Relaxed structures from a DFT study of Hf(OEt)4 adsorbed on 4H-SiC(0001), with one OH on each top Si atom

They can include metastable forms and reference structures, such as a clean host or a free molecule. Learned potentials proposed many of the starting structures, and made any amorphous part.

A slab (C96H64HfO26Si88), relaxed in r2SCAN+rVV10 with the first 66 atoms held:
275
Lattice="14.0911 0 0 -4.026 12.7843 0 0 0 35" pbc="T T F"
H 0 0 5
H 3.02 0.581 5
H 6.039 1.162 5
H 9.059 1.743 5
H 12.078 2.324 5
H 1.007 2.905 5
H 4.026 3.486 5
H 7.046 4.067 5
H 10.065 4.649 5
H -1.006 5.23 5
H 2.013 5.811 5
H 5.033 6.392 5
H 8.052 6.973 5
H 11.072 7.554 5
H 0 8.135 5
H 3.02 8.716 5
H 6.039 9.297 5
H 9.059 9.879 5
H -2.013 10.46 5
H 1.007 11.041 5
H 4.026 11.622 5
H 7.046 12.203 5
C 0 0 6.098
C 3.019 0.581 6.098
C 6.039 1.162 6.098
C 9.059 1.743 6.098
C 12.078 2.324 6.098
C 1.006 2.906 6.098
C 4.026 3.487 6.098
C 7.045 4.068 6.098
C 10.065 4.649 6.098
C -1.006 5.23 6.098
C 2.013 5.811 6.098
C 5.032 6.392 6.098
C 8.052 6.973 6.098
C 11.072 7.554 6.098
C 0 8.136 6.098
C 3.019 8.717 6.098
C 6.039 9.298 6.098
C 9.059 9.879 6.098
C -2.013 10.46 6.098
C 1.006 11.041 6.098
C 4.026 11.622 6.098
C 7.045 12.203 6.098
Si 9.394 0 6.729
Si 12.414 0.581 6.729
Si 1.342 1.162 6.729
Si 4.362 1.743 6.729
Si 7.381 2.324 6.729
Si 10.4 2.906 6.729
Si -0.671 3.487 6.729
Si 2.349 4.068 6.729
Si 5.368 4.649 6.729
Si 8.387 5.23 6.729
Si 11.407 5.811 6.729
Si 0.336 6.392 6.729
Si 3.355 6.973 6.729
Si 6.375 7.554 6.729
Si 9.394 8.136 6.729
Si -1.677 8.717 6.729
Si 1.342 9.298 6.729
Si 4.362 9.879 6.729
Si 7.381 10.46 6.729
Si 10.4 11.041 6.729
Si -0.671 11.622 6.729
Si 2.349 12.203 6.729
C 9.395 0 8.617
C 12.412 0.582 8.617
C 1.34 1.162 8.614
C 4.361 1.744 8.616
C 7.383 2.324 8.617
C 10.399 2.906 8.618
C -0.672 3.486 8.616
C 2.349 4.069 8.617
C 5.37 4.648 8.617
C 8.386 5.23 8.619
C 11.407 5.81 8.618
C 0.335 6.392 8.618
C 3.357 6.972 8.617
C 6.374 7.555 8.617
C 9.395 8.135 8.618
C -1.678 8.716 8.617
C 1.343 9.295 8.615
C 4.361 9.88 8.617
C 7.382 10.46 8.618
C 10.4 11.041 8.617
C -0.671 11.621 8.615
C 2.348 12.204 8.616
Si 14.089 0.001 9.244
Si 3.016 0.581 9.238
Si 6.039 1.165 9.245
Si 9.059 1.742 9.249
Si 12.075 2.325 9.246
Si 1.006 2.905 9.242
Si 4.028 3.488 9.246
Si 7.046 4.066 9.25
Si 10.063 4.649 9.248
Si -1.007 5.229 9.246
Si 2.013 5.812 9.245
Si 5.034 6.391 9.247
Si 8.051 6.974 9.248
Si 11.072 7.553 9.247
Si -0.001 8.136 9.246
Si 3.021 8.714 9.244
Si 6.039 9.298 9.246
Si 9.059 9.877 9.247
Si -2.013 10.459 9.245
Si 1.007 11.037 9.24
Si 4.025 11.624 9.246
Si 7.046 12.203 9.247
C 14.088 0.002 11.127
C 3.014 0.579 11.116
C 6.037 1.166 11.126
C 9.06 1.739 11.134
C 12.075 2.326 11.13
C 1.007 2.904 11.124
C 4.028 3.49 11.129
C 7.048 4.062 11.135
C 10.062 4.65 11.132
C -1.004 5.227 11.129
C 2.012 5.814 11.129
C 5.037 6.389 11.13
C 8.05 6.976 11.131
C 11.075 7.551 11.13
C -0.001 8.138 11.131
C 3.024 8.713 11.127
C 6.038 9.3 11.13
C 9.063 9.876 11.131
C -2.013 10.459 11.128
C 1.01 11.034 11.119
C 4.025 11.626 11.128
C 7.05 12.201 11.131
Si 2.687 2.325 11.749
Si 0.669 12.779 11.735
Si 7.709 0.585 11.773
Si 10.738 1.157 11.769
Si -0.339 1.747 11.76
Si 5.702 2.905 11.779
Si 8.726 3.481 11.773
Si 11.738 4.071 11.765
Si 0.675 4.646 11.761
Si 3.689 5.234 11.765
Si 6.714 5.804 11.77
Si 9.726 6.395 11.766
Si -1.338 6.969 11.766
Si 1.675 7.558 11.764
Si 4.702 8.13 11.765
Si 7.715 8.721 11.767
Si 10.742 9.293 11.768
Si -0.338 9.882 11.767
Si 2.69 10.456 11.755
Si 5.702 11.045 11.763
Si 8.728 11.617 11.766
Si -2.354 12.2 11.758
C 2.69 2.317 13.637
C 2.695 10.449 13.646
C 0.658 12.767 13.602
C 7.696 0.588 13.665
C 10.742 1.146 13.665
C -0.347 1.752 13.652
C 5.693 2.903 13.679
C 8.729 3.469 13.666
C 11.73 4.075 13.658
C 0.679 4.636 13.653
C 3.679 5.237 13.656
C 6.716 5.794 13.661
C 9.716 6.399 13.657
C -1.333 6.959 13.658
C 1.668 7.562 13.658
C 4.704 8.121 13.658
C 7.706 8.726 13.661
C 10.749 9.283 13.656
C -0.339 9.888 13.667
C 5.696 11.048 13.652
C 8.736 11.61 13.661
C -2.363 12.2 13.653
Si 3.023 0.567 14.193
Si 1.02 11.045 14.223
Si 14.081 0.011 14.26
Si 5.997 1.143 14.301
Si 9.055 1.719 14.278
Si 12.06 2.331 14.263
Si 1.013 2.889 14.254
Si 4.011 3.49 14.269
Si 7.048 4.041 14.289
Si 10.045 4.654 14.268
Si -1.001 5.209 14.265
Si 1.997 5.816 14.265
Si 5.037 6.37 14.268
Si 8.032 6.979 14.268
Si 11.075 7.533 14.265
Si -0.015 8.141 14.268
Si 3.024 8.701 14.257
Si 6.021 9.305 14.267
Si 9.071 9.857 14.269
Si -2.024 10.457 14.304
Si 4.016 11.632 14.265
Si 7.053 12.18 14.268
O 14.042 0.044 15.923
O 3.082 0.512 15.867
O 5.827 1.017 15.886
O 9.032 1.594 15.925
O 11.981 2.318 15.918
O 1 2.765 15.904
O 3.851 3.479 15.912
O 7.053 3.979 15.939
O 9.935 4.65 15.919
O -1.028 5.077 15.914
O 1.862 5.801 15.914
O 4.997 6.259 15.917
O 7.91 6.974 15.918
O 11.04 7.393 15.914
O -0.142 8.102 15.918
O 2.975 8.636 15.914
O 5.89 9.295 15.916
O 9.066 9.752 15.919
O -2.16 10.394 15.926
O 1.061 11.064 15.899
O 3.926 11.579 15.912
O 7.031 12.045 15.917
H 2.285 0.185 16.318
H -0.027 0.947 16.276
H 9.874 1.826 16.344
H 1.838 3.041 16.312
H 12.304 3.146 16.309
H 4.259 4.243 16.346
H 7.902 4.272 16.309
H -0.187 5.329 16.326
H 10.307 5.454 16.317
H 5.84 6.501 16.331
H 2.228 6.592 16.337
H -2.216 7.662 16.326
H 8.276 7.774 16.325
H 3.829 8.862 16.319
H 9.941 9.943 16.299
H 6.219 10.113 16.322
H 1.94 10.86 16.269
H 7.891 12.21 16.331
H 4.185 12.404 16.349
H 0.179 8.886 16.384
H -1.597 10.892 16.632
H 6.649 2.164 17.306
Hf 4.755 0.199 17.442
O -0.883 11.656 17.748
H 1.754 1.328 18.215
O 6.427 1.791 18.177
H 2.451 3.76 18.301
H -1.251 9.031 18.316
O 1.925 11.815 18.431
O 3.782 1.466 18.579
H 3.697 10.833 18.672
H 0.389 9.548 18.773
H 5.352 3.397 18.919
C 2.461 1.703 18.973
H 7.126 3.537 19.01
C -0.67 9.616 19.034
C -1.11 11.069 19.015
C 6.279 2.855 19.129
C 2.226 3.185 19.203
C 3.091 11.6 19.175
H 3.687 12.523 19.197
H -2.179 11.143 19.26
H 1.187 3.375 19.483
H -0.565 11.627 19.789
H 2.242 1.148 19.896
H 2.873 3.552 20.003
H -0.812 9.174 20.023
C 6.247 2.265 20.516
H 5.406 1.578 20.607
H 2.179 10.233 20.572
C 2.764 11.155 20.588
H 7.171 1.725 20.73
H 2.181 11.92 21.103
H 3.678 10.975 21.157
H 6.13 3.056 21.259

A slab (C96H64HfO26Si88), relaxed in r2SCAN+rVV10 with the first 66 atoms held:
275
Lattice="14.0911 0 0 -4.026 12.7843 0 0 0 35" pbc="T T F"
H 0 0 5
H 3.02 0.581 5
H 6.039 1.162 5
H 9.059 1.743 5
H 12.078 2.324 5
H 1.007 2.905 5
H 4.026 3.486 5
H 7.046 4.067 5
H 10.065 4.649 5
H -1.006 5.23 5
H 2.013 5.811 5
H 5.033 6.392 5
H 8.052 6.973 5
H 11.072 7.554 5
H 0 8.135 5
H 3.02 8.716 5
H 6.039 9.297 5
H 9.059 9.879 5
H -2.013 10.46 5
H 1.007 11.041 5
H 4.026 11.622 5
H 7.046 12.203 5
C 0 0 6.098
C 3.019 0.581 6.098
C 6.039 1.162 6.098
C 9.059 1.743 6.098
C 12.078 2.324 6.098
C 1.006 2.906 6.098
C 4.026 3.487 6.098
C 7.045 4.068 6.098
C 10.065 4.649 6.098
C -1.006 5.23 6.098
C 2.013 5.811 6.098
C 5.032 6.392 6.098
C 8.052 6.973 6.098
C 11.072 7.554 6.098
C 0 8.136 6.098
C 3.019 8.717 6.098
C 6.039 9.298 6.098
C 9.059 9.879 6.098
C -2.013 10.46 6.098
C 1.006 11.041 6.098
C 4.026 11.622 6.098
C 7.045 12.203 6.098
Si 9.394 0 6.729
Si 12.414 0.581 6.729
Si 1.342 1.162 6.729
Si 4.362 1.743 6.729
Si 7.381 2.324 6.729
Si 10.4 2.906 6.729
Si -0.671 3.487 6.729
Si 2.349 4.068 6.729
Si 5.368 4.649 6.729
Si 8.387 5.23 6.729
Si 11.407 5.811 6.729
Si 0.336 6.392 6.729
Si 3.355 6.973 6.729
Si 6.375 7.554 6.729
Si 9.394 8.136 6.729
Si -1.677 8.717 6.729
Si 1.342 9.298 6.729
Si 4.362 9.879 6.729
Si 7.381 10.46 6.729
Si 10.4 11.041 6.729
Si -0.671 11.622 6.729
Si 2.349 12.203 6.729
C 9.394 0 8.617
C 12.413 0.582 8.616
C 1.343 1.161 8.617
C 4.361 1.742 8.615
C 7.381 2.324 8.618
C 10.4 2.907 8.616
C -0.67 3.486 8.616
C 2.348 4.069 8.615
C 5.37 4.649 8.616
C 8.388 5.231 8.617
C 11.408 5.81 8.617
C 0.335 6.394 8.617
C 3.356 6.973 8.617
C 6.375 7.556 8.616
C 9.395 8.134 8.617
C -1.677 8.717 8.617
C 1.342 9.299 8.619
C 4.361 9.879 8.617
C 7.382 10.459 8.617
C 10.4 11.04 8.617
C -0.67 11.621 8.617
C 2.348 12.203 8.617
Si -0.001 -0.001 9.244
Si 3.021 0.578 9.245
Si 6.037 1.16 9.245
Si 9.06 1.743 9.245
Si 12.077 2.325 9.243
Si 1.007 2.905 9.242
Si 4.025 3.487 9.239
Si 7.048 4.069 9.245
Si 10.064 4.649 9.246
Si -1.005 5.229 9.246
Si 2.011 5.813 9.245
Si 5.035 6.393 9.245
Si 8.051 6.974 9.248
Si 11.073 7.553 9.246
Si -0.001 8.137 9.248
Si 3.02 8.716 9.247
Si 6.039 9.299 9.248
Si 9.059 9.876 9.246
Si -2.014 10.46 9.247
Si 1.006 11.041 9.25
Si 4.025 11.622 9.245
Si 7.046 12.202 9.245
C 14.089 0 11.124
C 3.022 0.576 11.13
C 6.036 1.161 11.129
C 9.063 1.742 11.129
C 12.076 2.327 11.124
C 1.009 2.902 11.125
C 4.024 3.487 11.118
C 7.051 4.068 11.128
C 10.064 4.651 11.129
C -1.001 5.226 11.129
C 2.01 5.814 11.128
C 5.037 6.392 11.126
C 8.05 6.975 11.132
C 11.077 7.55 11.129
C -0.001 8.139 11.133
C 3.021 8.714 11.131
C 6.038 9.3 11.13
C 9.061 9.872 11.129
C -2.015 10.462 11.13
C 1.008 11.042 11.137
C 4.023 11.624 11.127
C 7.048 12.2 11.127
Si 5.703 2.91 11.743
Si 3.691 5.235 11.749
Si 7.716 0.585 11.76
Si 10.742 1.157 11.763
Si -0.34 1.744 11.756
Si 2.686 2.317 11.753
Si 8.729 3.483 11.768
Si 11.741 4.071 11.762
Si 0.676 4.642 11.764
Si 6.711 5.811 11.771
Si 9.728 6.395 11.766
Si -1.337 6.968 11.766
Si 1.676 7.558 11.769
Si 4.7 8.134 11.769
Si 7.713 8.718 11.772
Si 10.74 9.292 11.765
Si -0.34 9.883 11.769
Si 2.688 10.456 11.767
Si 5.699 11.045 11.765
Si 8.725 11.614 11.76
Si -2.354 12.206 11.765
Si 0.67 12.783 11.778
C 7.708 0.593 13.648
C -0.346 1.75 13.643
C 2.695 2.312 13.643
C 5.698 2.916 13.63
C 3.688 5.235 13.63
C 8.726 11.602 13.646
C 10.747 1.149 13.653
C 8.73 3.475 13.668
C 11.735 4.074 13.65
C 0.682 4.631 13.665
C 6.714 5.803 13.666
C 9.722 6.399 13.652
C -1.332 6.956 13.658
C 1.669 7.558 13.668
C 4.702 8.127 13.654
C 7.703 8.722 13.666
C 10.744 9.282 13.656
C -0.349 9.887 13.663
C 2.689 10.448 13.657
C 5.686 11.051 13.655
C -2.365 12.214 13.655
C 0.674 12.78 13.691
Si 4.022 3.499 14.197
Si 7.047 4.059 14.242
Si 14.061 0.005 14.255
Si 3.011 0.569 14.295
Si 6.038 1.188 14.253
Si 9.067 1.723 14.271
Si 12.064 2.332 14.26
Si 1.016 2.882 14.259
Si 10.055 4.659 14.277
Si -1 5.206 14.267
Si 2.014 5.808 14.252
Si 5.033 6.391 14.301
Si 8.042 6.978 14.279
Si 11.077 7.533 14.267
Si -0.018 8.138 14.27
Si 3.03 8.7 14.275
Si 6.018 9.305 14.278
Si 9.063 9.856 14.269
Si -2.037 10.47 14.266
Si 1.012 11.02 14.27
Si 4.005 11.634 14.264
Si 7.048 12.18 14.261
O 2.846 0.538 15.929
O 6.033 1.403 15.888
O 9.043 1.579 15.911
O 11.973 2.325 15.912
O 1.053 2.795 15.914
O 4.028 3.527 15.892
O 6.937 3.973 15.904
O 9.994 4.643 15.918
O -1.014 5.065 15.916
O 1.991 5.724 15.913
O 4.91 6.459 15.905
O 7.98 6.904 15.917
O 11.063 7.421 15.915
O -0.147 8.112 15.918
O 2.994 8.618 15.923
O 5.905 9.33 15.921
O 9.044 9.751 15.916
O -2.165 10.484 15.916
O 1.002 10.912 15.922
O 3.853 11.662 15.912
O 7.021 12.051 15.909
O 9.868 12.783 15.905
H 1.738 2.179 16.228
H -0.068 0.866 16.312
H 9.856 1.883 16.342
H 12.26 3.165 16.305
H 3.373 4.158 16.254
H -0.174 5.291 16.342
H 10.305 5.466 16.323
H 2.434 6.484 16.326
H -2.176 7.653 16.317
H 3.875 8.705 16.322
H 0.233 8.893 16.347
H 9.899 9.969 16.319
H 6.25 10.15 16.308
H 1.891 11.009 16.3
H -1.89 11.33 16.305
H 7.883 12.246 16.311
H 4.242 12.457 16.313
H 7.268 4.745 16.402
H 8.255 7.708 16.378
H 3.584 0.679 16.636
H 5.562 0.778 16.57
H 5.335 5.856 16.608
Hf 5.501 3 17.556
O 4.636 0.932 17.67
O 5.801 5.038 17.806
H 1.585 4.311 18.081
H 1.819 11.303 18.352
H 8.731 1.402 18.625
H 2.435 2.003 18.579
O 6.981 2.449 18.637
H 5.682 6.912 18.599
H 8.896 3.158 18.713
O 3.994 3.338 18.761
H -0.377 12.342 18.84
C 4.553 0.18 18.874
C 5.478 5.877 18.901
H 2.656 12.711 19.038
C 8.301 2.308 19.075
C 1.698 3.961 19.109
H 4.407 5.79 19.12
C 1.754 12.1 19.093
C 2.749 2.868 19.187
H 0.729 3.586 19.451
H 4.442 0.875 19.713
H 1.984 4.807 19.737
H 7.352 5.56 19.916
C 6.282 5.52 20.133
H 1.715 11.632 20.079
H 2.828 2.508 20.223
H 6.034 4.511 20.466
C 8.371 2.216 20.587
H 7.772 1.376 20.945
H 9.403 2.066 20.913
H 6.067 6.217 20.946
H 7.991 3.128 21.046

A slab (C96H64HfO26Si88), relaxed in r2SCAN+rVV10 with the first 66 atoms held:
275
Lattice="14.0911 0 0 -4.026 12.7843 0 0 0 35" pbc="T T F"
H 0 0 5
H 3.02 0.581 5
H 6.039 1.162 5
H 9.059 1.743 5
H 12.078 2.324 5
H 1.007 2.905 5
H 4.026 3.486 5
H 7.046 4.067 5
H 10.065 4.649 5
H -1.006 5.23 5
H 2.013 5.811 5
H 5.033 6.392 5
H 8.052 6.973 5
H 11.072 7.554 5
H 0 8.135 5
H 3.02 8.716 5
H 6.039 9.297 5
H 9.059 9.879 5
H -2.013 10.46 5
H 1.007 11.041 5
H 4.026 11.622 5
H 7.046 12.203 5
C 0 0 6.098
C 3.019 0.581 6.098
C 6.039 1.162 6.098
C 9.059 1.743 6.098
C 12.078 2.324 6.098
C 1.006 2.906 6.098
C 4.026 3.487 6.098
C 7.045 4.068 6.098
C 10.065 4.649 6.098
C -1.006 5.23 6.098
C 2.013 5.811 6.098
C 5.032 6.392 6.098
C 8.052 6.973 6.098
C 11.072 7.554 6.098
C 0 8.136 6.098
C 3.019 8.717 6.098
C 6.039 9.298 6.098
C 9.059 9.879 6.098
C -2.013 10.46 6.098
C 1.006 11.041 6.098
C 4.026 11.622 6.098
C 7.045 12.203 6.098
Si 9.394 0 6.729
Si 12.414 0.581 6.729
Si 1.342 1.162 6.729
Si 4.362 1.743 6.729
Si 7.381 2.324 6.729
Si 10.4 2.906 6.729
Si -0.671 3.487 6.729
Si 2.349 4.068 6.729
Si 5.368 4.649 6.729
Si 8.387 5.23 6.729
Si 11.407 5.811 6.729
Si 0.336 6.392 6.729
Si 3.355 6.973 6.729
Si 6.375 7.554 6.729
Si 9.394 8.136 6.729
Si -1.677 8.717 6.729
Si 1.342 9.298 6.729
Si 4.362 9.879 6.729
Si 7.381 10.46 6.729
Si 10.4 11.041 6.729
Si -0.671 11.622 6.729
Si 2.349 12.203 6.729
C 9.394 0 8.617
C 12.413 0.582 8.616
C 1.343 1.161 8.617
C 4.361 1.743 8.615
C 7.381 2.324 8.618
C 10.399 2.907 8.616
C -0.671 3.486 8.616
C 2.348 4.069 8.615
C 5.37 4.649 8.616
C 8.388 5.231 8.617
C 11.408 5.81 8.617
C 0.335 6.394 8.617
C 3.356 6.973 8.617
C 6.375 7.556 8.617
C 9.395 8.134 8.617
C -1.677 8.717 8.617
C 1.342 9.299 8.619
C 4.361 9.879 8.617
C 7.382 10.459 8.617
C 10.4 11.04 8.617
C -0.671 11.621 8.617
C 2.348 12.203 8.617
Si 14.09 -0.001 9.244
Si 3.021 0.578 9.245
Si 6.037 1.16 9.245
Si 9.06 1.743 9.245
Si 12.077 2.325 9.243
Si 1.007 2.905 9.243
Si 4.025 3.487 9.239
Si 7.048 4.069 9.245
Si 10.064 4.649 9.246
Si -1.005 5.229 9.246
Si 2.011 5.813 9.245
Si 5.035 6.393 9.245
Si 8.051 6.974 9.248
Si 11.073 7.553 9.246
Si -0.001 8.137 9.248
Si 3.02 8.716 9.248
Si 6.039 9.299 9.248
Si 9.059 9.876 9.246
Si -2.014 10.46 9.247
Si 1.006 11.041 9.25
Si 4.025 11.622 9.245
Si 7.046 12.202 9.245
C 14.088 0 11.125
C 3.022 0.576 11.13
C 6.036 1.161 11.129
C 9.063 1.742 11.129
C 12.076 2.327 11.124
C 1.009 2.902 11.125
C 4.024 3.487 11.118
C 7.051 4.068 11.128
C 10.064 4.651 11.129
C -1.001 5.227 11.129
C 2.01 5.814 11.128
C 5.037 6.392 11.126
C 8.05 6.975 11.133
C 11.076 7.551 11.129
C -0.001 8.139 11.133
C 3.021 8.714 11.131
C 6.038 9.301 11.131
C 9.061 9.872 11.129
C -2.015 10.462 11.13
C 1.007 11.042 11.138
C 4.023 11.625 11.127
C 7.047 12.2 11.127
Si 5.703 2.91 11.743
Si 3.691 5.235 11.75
Si 7.716 0.585 11.76
Si 10.742 1.157 11.763
Si -0.34 1.744 11.757
Si 2.686 2.317 11.754
Si 8.729 3.483 11.768
Si 11.741 4.071 11.763
Si 0.676 4.642 11.764
Si 6.711 5.811 11.771
Si 9.728 6.395 11.767
Si -1.337 6.968 11.766
Si 1.676 7.558 11.769
Si 4.7 8.134 11.769
Si 7.713 8.719 11.772
Si 10.74 9.292 11.765
Si -0.34 9.883 11.769
Si 2.687 10.456 11.767
Si 5.699 11.045 11.765
Si 8.725 11.614 11.76
Si -2.354 12.206 11.765
Si 0.67 12.783 11.778
C 7.707 0.593 13.648
C -0.346 1.75 13.643
C 2.694 2.312 13.643
C 5.698 2.916 13.63
C 3.688 5.236 13.63
C 8.726 11.602 13.646
C 10.746 1.149 13.653
C 8.73 3.475 13.668
C 11.735 4.075 13.65
C 0.682 4.632 13.665
C 6.714 5.803 13.667
C 9.722 6.399 13.652
C -1.332 6.956 13.658
C 1.669 7.558 13.667
C 4.702 8.127 13.654
C 7.703 8.722 13.666
C 10.744 9.282 13.656
C -0.349 9.887 13.663
C 2.688 10.449 13.657
C 5.686 11.052 13.655
C -2.365 12.214 13.655
C 0.673 12.78 13.691
Si 4.022 3.499 14.198
Si 7.047 4.059 14.242
Si 14.061 0.005 14.255
Si 3.01 0.569 14.297
Si 6.037 1.187 14.252
Si 9.067 1.723 14.271
Si 12.063 2.332 14.26
Si 1.016 2.882 14.259
Si 10.055 4.66 14.277
Si -1 5.207 14.267
Si 2.014 5.809 14.252
Si 5.033 6.391 14.302
Si 8.042 6.978 14.279
Si 11.077 7.533 14.267
Si -0.018 8.138 14.27
Si 3.03 8.701 14.274
Si 6.018 9.305 14.278
Si 9.062 9.856 14.269
Si -2.037 10.47 14.267
Si 1.012 11.02 14.271
Si 4.004 11.634 14.264
Si 7.048 12.181 14.261
O 2.844 0.538 15.929
O 6.03 1.402 15.889
O 9.042 1.579 15.911
O 11.972 2.325 15.912
O 1.052 2.797 15.914
O 4.028 3.53 15.893
O 6.938 3.97 15.903
O 9.993 4.643 15.918
O -1.015 5.066 15.916
O 1.991 5.726 15.913
O 4.91 6.457 15.906
O 7.981 6.906 15.918
O 11.063 7.421 15.916
O -0.147 8.111 15.918
O 2.994 8.618 15.923
O 5.905 9.33 15.922
O 9.044 9.752 15.916
O -2.165 10.484 15.917
O 1.003 10.913 15.922
O 3.853 11.662 15.912
O 7.021 12.051 15.909
O 9.868 12.783 15.905
H 1.737 2.179 16.227
H -0.067 0.865 16.313
H 9.854 1.882 16.343
H 12.259 3.165 16.305
H 3.373 4.163 16.253
H -0.175 5.291 16.342
H 10.303 5.467 16.323
H 2.434 6.486 16.326
H -2.176 7.653 16.318
H 3.875 8.707 16.323
H 0.233 8.893 16.348
H 9.899 9.969 16.319
H 6.25 10.15 16.309
H 1.892 11.009 16.3
H -1.889 11.33 16.305
H 7.882 12.246 16.311
H 4.243 12.458 16.313
H 7.266 4.74 16.405
H 8.256 7.71 16.378
H 3.579 0.687 16.641
H 5.56 0.777 16.563
H 5.341 5.858 16.607
Hf 5.5 3.003 17.558
O 4.619 0.948 17.675
O 5.82 5.041 17.805
H 1.601 4.36 18.077
H 1.729 11.291 18.365
H 8.705 1.355 18.621
H 2.423 2.044 18.583
O 6.976 2.437 18.637
H 5.721 6.918 18.594
H 8.905 3.109 18.676
O 3.999 3.36 18.765
C 4.523 0.211 18.887
C 5.516 5.884 18.901
H -0.428 12.403 18.868
H 2.618 12.675 19.037
C 8.298 2.277 19.06
C 1.71 4.013 19.106
H 4.446 5.803 19.134
C 1.697 12.094 19.102
C 2.747 2.907 19.189
H 0.736 3.653 19.449
H 4.442 0.917 19.72
H 2.006 4.858 19.73
H 7.401 5.56 19.893
C 6.333 5.526 20.124
H 1.65 11.633 20.092
H 2.819 2.55 20.226
H 6.085 4.519 20.462
C 8.388 2.21 20.573
H 9.423 2.056 20.886
H 6.132 6.225 20.938
H 7.785 1.383 20.953
H 8.024 3.134 21.021
